Crystal record: Fr2PdPtH4 (Amm2)

Fr2PdPtH4 was derived from FrPdH2 (Cmcm; itself a constructed crystal) by replacing 50% of the Pd by Pt in an ordered pattern.

Method
r2SCAN: meta-GGA DFT (our DFT code), gave the structure
HSE06: hybrid DFT (our DFT code), relaxed for itself
PBEsol: plane-wave DFT (our DFT code), relaxed for itself

Computing times, on virtual CPUs of a shared Intel Xeon server
Method | k-points | One run
r2SCAN (our DFT code) | 7×7×7 | 2 min on 1 CPU
r2SCAN (VASP) | 7×7×7 | not given
PBEsol (our DFT code) | 7×7×7 | 95 s on 1 CPU
SCAN (VASP) | 7×7×7 | not given
r2SCAN-L (VASP) | 7×7×7 | not given
HSE06 (our DFT code) | 6×6×6 | 2 min on 6 CPUs
HISS (our DFT code) | 6×6×6 | 1.7 min on 6 CPUs
One run is the wall time to compute the 8-atom cell from scratch, at fixed geometry with those k-points, plus any analysis of its bands, orbitals and charges, which differs between methods.

Spin-orbit coupling is left out of the properties listed below, though the crystal holds Pt. The density of states is a broadened average over interpolated bands, and can be 20% or more from the value at the Fermi level itself.

Structure
data_Fr2PdPtH4
_symmetry_space_group_name_H-M 'Amm2'
_symmetry_Int_Tables_number 38
_cell_length_a 5.398
_cell_length_b 5.775
_cell_length_c 11.814
_cell_angle_alpha 90
_cell_angle_beta 90
_cell_angle_gamma 90
loop_
_atom_site_label
_atom_site_fract_x
_atom_site_fract_y
_atom_site_fract_z
H1 0.2704 0 0.3938
H2 0.2891 0 0.5964
Pt1 0.5 0 0.4841
Pd1 0 0 0.5305
Fr1 0.5 0 0.1491
Fr2 0 0 0.856

Properties
Property | r2SCAN | HSE06 | PBEsol
Band gap (eV) | 0.27 | 1.17 | 0.00
Formation energy (eV/atom) | −0.347 | −0.379 | −0.305
Volume per atom (Å³) | 23.02 | 23.41 | 22.19
Bulk modulus (GPa) | n/a | n/a | 21
Density of states within 0.4 eV of E_F (states/eV per atom) | n/a | n/a | 0.12
Shear modulus (GPa) | n/a | n/a | 7

In VASP, r2SCAN gives a band gap of 0.18 eV. The hybrid HISS in our DFT code disagrees on the band gap, giving 1.70 eV.

Stability
At 0 K, r2SCAN finds no imaginary vibration at the zone centre, though the machine-learned potential PET-MAD-S 1.6 finds a vibration that is very soft or unstable. Its r2SCAN energy of mixing from FrPdH2 and FrPtH2 in the Cmcm structure is −26 meV/atom.